Relaxed surfaces of Bi2CdS4 (R-3m)

Miller indices refer to the conventional cell with roughly a = 3.9 Å, c = 36.6 Å. A slab's termination, or an adsorbate's site, needn't be the most stable one. Unless it was free, the lattice is the bulk crystal's, which may come from another functional.

A (0001) slab (Bi2CdS4), relaxed in r2SCAN+rVV10:
7
Lattice="3.9835 0 0 -1.9917 3.4498 0 0 0 24.0662" pbc="T T F"
S 0 0 7.224
Bi 0 2.3 8.662
S 1.992 1.15 10.566
Cd 0 0 12.033
S 0 2.3 13.5
Bi 1.992 1.15 15.404
S 0 0 16.842
